Relaxed surfaces of SmHfNbGeZr4O16 (P2)

Miller indices refer to the conventional cell with roughly a = 10.4 Å, b = 5.2 Å, c = 5.2 Å, beta = 101.0°. A slab's termination, or an adsorbate's site, needn't be the most stable one. Unless it was free, the lattice is the bulk crystal's, which may come from another functional.

A (21-1) slab (4 Ge, 4 Hf, 4 Nb, 64 O, 4 Sm and 16 Zr atoms), relaxed in r2SCAN with the first 40 atoms held:
96
Lattice="7.4749 0 0 -1.3615 11.9914 0 0 0 27.7508" pbc="T T F"
O 4.799 1.855 11.468
O 0.878 1.665 11.703
Zr 3.389 9.271 11.729
O 5.187 7.926 11.867
Zr -0.619 9.44 11.905
Ge 6.117 6.341 12.054
O 0.293 5.305 12.23
Hf 2.81 0.473 12.269
Sm 6.455 0.52 12.348
O 0.1 7.602 12.314
Nb 1.841 6.616 12.516
Zr 1.164 3.516 12.557
O 2.783 4.964 12.67
Zr 4.663 3.606 12.817
O -0.249 11.353 12.795
O 3.069 11.359 12.956
O 2.921 2.393 13.102
O 2.752 8.251 13.347
O 6.516 2.674 13.422
O 5.464 5.563 13.598
O 6.281 9.334 14.153
O 1.504 6.689 14.497
O 2.681 0.331 14.6
O 5.162 11.986 14.589
O 1.049 3.767 14.679
O 4.604 3.577 14.914
Zr -0.361 11.183 14.94
O 1.437 9.837 15.079
Zr 3.107 11.352 15.116
Ge 2.367 8.252 15.266
O 4.018 7.216 15.442
Hf 6.535 2.384 15.48
O 3.825 9.513 15.526
Sm 2.705 2.432 15.559
Nb 5.566 8.527 15.728
Zr 4.889 5.428 15.769
O 6.509 6.875 15.882
O 4.838 1.273 16.006
Zr 0.913 5.518 16.028
O 0.681 1.279 16.167
O 5.558 9.216 7.674
O 6.791 5.642 7.778
O 1.779 2.621 8.021
O 1.185 8.34 8.139
Zr -0.819 7.754 8.45
O 2.085 5.615 8.492
O 3.429 11.812 8.473
O -0.504 11.736 8.589
O 4.674 6.636 8.657
O 4.204 3.662 8.838
Ge 2.444 3.991 8.874
Zr 2.874 7.392 8.895
Sm 1.428 10.579 9.028
Hf 5.201 10.641 9.064
Nb 5.894 4.905 9.168
O 6.592 3.08 9.263
Zr 0.898 1.62 9.549
Zr 4.852 1.622 9.466
O 3.499 9.336 9.577
O -0.689 9.314 9.869
O 6.552 0.653 10.001
O 6.739 6.421 10.15
O 2.859 0.745 10.194
O 1.821 3.544 10.459
O 2.572 7.344 10.928
O 5.257 4.835 11.223
O 1.458 10.092 11.294
O 5.054 10.436 11.342
O 6.654 4.33 16.335
O 2.791 4.611 16.572
O -1.073 10.199 16.662
O 1.71 7.527 16.83
O 2.581 11.182 17.307
O 5.025 8.35 17.57
O 2.806 1.726 17.713
O 6.454 2.329 17.805
O 4.742 5.605 17.915
O 0.909 5.493 18.072
Zr 4.741 1.222 18.262
Zr 0.828 1.415 18.278
O 5.266 11.942 18.45
Hf 2.893 4.457 18.628
O 0.339 9.255 18.646
Ge 6.239 10.384 18.591
Sm 6.473 4.416 18.798
Zr 1.153 7.386 18.852
Nb 1.942 10.538 18.901
O 0.152 11.572 19.052
O 1.19 3.205 19.195
O 4.403 3.204 19.189
Zr 4.765 7.577 19.259
O 2.694 8.841 19.39
O 2.884 6.254 19.619
O 6.665 6.777 19.609
O 5.432 9.436 19.831
O 2.711 11.956 19.807

A (001) slab (4 Ge, 4 Hf, 4 Nb, 64 O, 4 Sm and 16 Zr atoms), relaxed in r2SCAN with the first 36 atoms held:
96
Lattice="10.4767 0 0 0 10.5884 0 0 0 25.8398" pbc="T T F"
O 6.842 3.128 11.03
O 6.842 8.422 11.03
O 1.967 2.468 11.232
O 1.967 7.762 11.232
O 2 5.177 11.343
O 2 10.471 11.343
O 9.982 0.218 11.806
O 9.982 5.512 11.806
O 9.638 2.733 12.008
O 9.638 8.027 12.008
O 5.078 2.111 12.113
O 5.078 7.405 12.113
Zr 3.301 1.186 12.348
Zr 3.301 6.481 12.348
O 7.695 4.748 12.807
O 7.695 10.042 12.807
Nb 6.192 3.577 12.92
Sm 0.954 3.854 12.92
Nb 6.192 8.872 12.92
Sm 0.954 9.149 12.92
O 4.689 4.748 13.032
O 4.689 10.042 13.032
Zr 9.083 1.186 13.492
Zr 9.083 6.481 13.492
O 7.307 2.111 13.727
O 7.307 7.405 13.727
O 2.746 2.733 13.832
O 2.746 8.027 13.832
O 2.403 0.218 14.034
O 2.403 5.512 14.034
O 10.384 5.177 14.497
O 10.384 10.471 14.497
O 10.418 2.468 14.608
O 10.418 7.762 14.608
O 5.543 3.128 14.81
O 5.543 8.422 14.81
O 8.898 0.662 6.897
O 3.888 4.383 7.604
O 6.55 5.952 7.639
Sm 10.234 9.636 7.694
O 6.755 3.176 8.001
Zr 8.076 1.638 8.327
Nb 5.461 4.549 8.409
O 1.883 9.73 8.397
Zr 8.161 6.745 8.549
O 7.979 8.685 8.646
O 1.328 2.462 8.836
O 1.634 5.504 8.845
O 9.449 5.386 9.278
O 9.592 0.204 9.397
Zr 2.548 3.834 9.407
O 10.143 7.985 9.37
O 9.235 2.781 9.538
O 4.574 8.212 9.517
O 4.569 3.008 9.58
O 6.837 0.774 9.697
Zr 3.03 9.45 9.889
O 4.757 5.592 10.023
O 7.231 6.119 10.228
Hf 0.63 6.41 10.239
O 4.22 0.51 10.433
Hf 0.251 1.637 10.401
Ge 5.543 1.757 10.364
Ge 5.658 7.132 10.374
Zr 8.724 9.295 10.704
Zr 8.562 4.281 10.821
Zr 3.823 9.575 15.019
Zr 3.661 4.001 15.136
O 8.164 5.804 15.407
Hf 1.657 6.931 15.439
Ge 6.726 1.837 15.465
Ge 6.841 7.051 15.476
O 5.153 0.825 15.612
Hf 1.278 1.116 15.601
O 7.628 0.298 15.817
Zr 9.355 4.156 15.951
O 5.548 6.068 16.143
O 7.81 2.918 16.323
O 3.149 8.076 16.302
O 7.815 8.302 16.26
O 2.792 5.498 16.443
Zr 9.837 9.128 16.433
O 2.241 2.691 16.469
O 2.936 0.091 16.562
O 0.274 0.21 16.995
O 0.58 7.756 17.004
O 4.406 3.391 17.194
Zr 4.224 1.451 17.291
O 0.024 4.436 17.443
Nb 6.923 9.843 17.431
Zr 4.309 6.932 17.513
O 5.63 8.47 17.839
Sm 2.151 4.341 18.146
O 5.834 0.658 18.201
O 8.496 9.677 18.236
O 3.486 5.956 18.943

A (010) slab (2 Ge, 2 Hf, 2 Nb, 32 O, 2 Sm and 8 Zr atoms), relaxed in r2SCAN with the first 18 atoms held:
48
Lattice="5.2768 0 0 -1.8939 10.3041 0 0 0 25.7836" pbc="T T F"
Zr 2.754 2.468 11.3
Zr 0.629 7.836 11.3
Sm 0 0 11.638
Nb -0.947 5.152 11.915
O 2.588 4.172 12.364
O 0.795 6.132 12.364
O 4.055 1.598 12.759
O -0.673 8.706 12.759
O 1.477 1.301 13.024
O 1.906 9.003 13.024
O 0.048 4.202 13.382
O 3.335 6.103 13.382
Ge 1.691 5.152 13.801
Hf 2.638 0 14.154
Zr 0.138 2.412 14.306
Zr 3.245 7.892 14.306
O 1.888 3.694 14.919
O 1.495 6.61 14.919
O 1.414 1.199 7.829
O 1.969 9.105 7.829
O 0.397 4.266 7.933
O 2.985 6.038 7.933
Ge 1.691 5.152 8.707
Hf 2.638 0 8.851
Zr 0.393 2.481 8.935
Zr 2.99 7.823 8.935
O 3.977 1.361 9.667
O 2.027 3.684 9.698
O 1.356 6.62 9.698
O -0.594 8.943 9.667
O 1.423 1.274 10.379
O 1.96 9.03 10.379
O 4.55 3.663 10.769
O -1.167 6.641 10.769
O 3.926 1.208 15.216
O -0.543 9.096 15.216
O 1.319 1.366 15.81
O 2.064 8.938 15.81
O -0.615 3.573 15.978
O 3.998 6.731 15.978
Zr 2.88 2.498 16.606
Zr 0.503 7.807 16.606
Nb -0.947 5.152 16.94
Sm 0 0 17.051
O 2.943 4.318 17.78
O 0.44 5.986 17.78
O 3.698 1.37 17.893
O -0.315 8.935 17.893

A (11-1) slab (3 Ge, 3 Hf, 3 Nb, 48 O, 3 Sm and 12 Zr atoms), relaxed in r2SCAN with the first 27 atoms held:
72
Lattice="7.4749 0 0 2.3882 10.579 0 0 0 26.473" pbc="T T F"
O 4.774 3.463 11.37
O 0.854 3.21 11.536
O 6.477 8.14 11.462
Hf 2.786 1.902 11.714
Sm 6.431 1.923 11.804
O 1.088 0.684 11.878
O 4.406 0.64 12.033
O 5.229 6.302 12.084
O 2.532 8.927 12.559
Zr 1.139 4.715 12.912
O 2.896 3.479 13.09
O 7.743 6.518 13.144
Zr 4.638 4.721 13.187
Ge 6.093 7.559 13.291
O 6.491 3.649 13.481
O 2.759 6.059 13.46
O 5.162 9.126 13.594
O 6.498 0.742 13.779
Nb 1.816 7.68 13.814
O 2.656 1.06 13.893
O 7.55 8.681 13.921
Zr 3.364 10.449 13.87
Zr 6.832 10.557 14.089
O 5.44 6.349 14.525
O 1.024 4.309 15.011
O 2.727 8.986 15.103
O 4.579 4.057 15.177
O 4.803 2.57 7.816
O 0.833 2.575 7.922
Sm 2.774 1.192 8.136
O 4.902 0.007 8.215
Hf 6.554 1.254 8.345
O 3.096 10.534 8.388
O 1.533 5.629 8.489
O 6.277 8.014 8.923
O 4.021 5.722 9.291
Zr 4.76 3.826 9.368
Zr 8.341 4.003 9.446
O 6.546 2.732 9.661
O 6.459 5.206 9.681
Ge 2.335 6.65 9.731
O 2.822 2.805 9.79
O 8.971 8.283 9.807
Zr 7.162 9.537 10
O 5.197 10.54 10.039
Nb 5.564 6.853 10.133
O 6.447 0.235 10.23
O 3.801 7.812 10.249
Zr 3.177 9.755 10.289
O 1.783 5.498 10.995
Hf 6.532 2.982 15.356
Sm 2.713 2.795 15.632
O 4.908 1.556 15.744
O 8.837 7.143 15.689
O 0.567 1.586 15.806
O 6.164 9.749 16.118
Zr 4.842 5.65 16.424
O 3.935 7.414 16.738
O 6.607 4.394 16.817
Zr 8.478 5.631 16.915
Ge 2.297 8.332 16.936
O 2.868 4.809 17.005
O 8.843 9.92 17.136
O 6.303 6.91 17.362
Nb 5.492 8.622 17.419
Zr 4.788 0.578 17.59
Zr 0.63 0.772 17.638
O 2.659 1.427 17.6
O 3.678 9.436 17.886
O 9.074 7.162 18.101
O 6.403 1.604 18.293
O 6.345 9.613 18.725
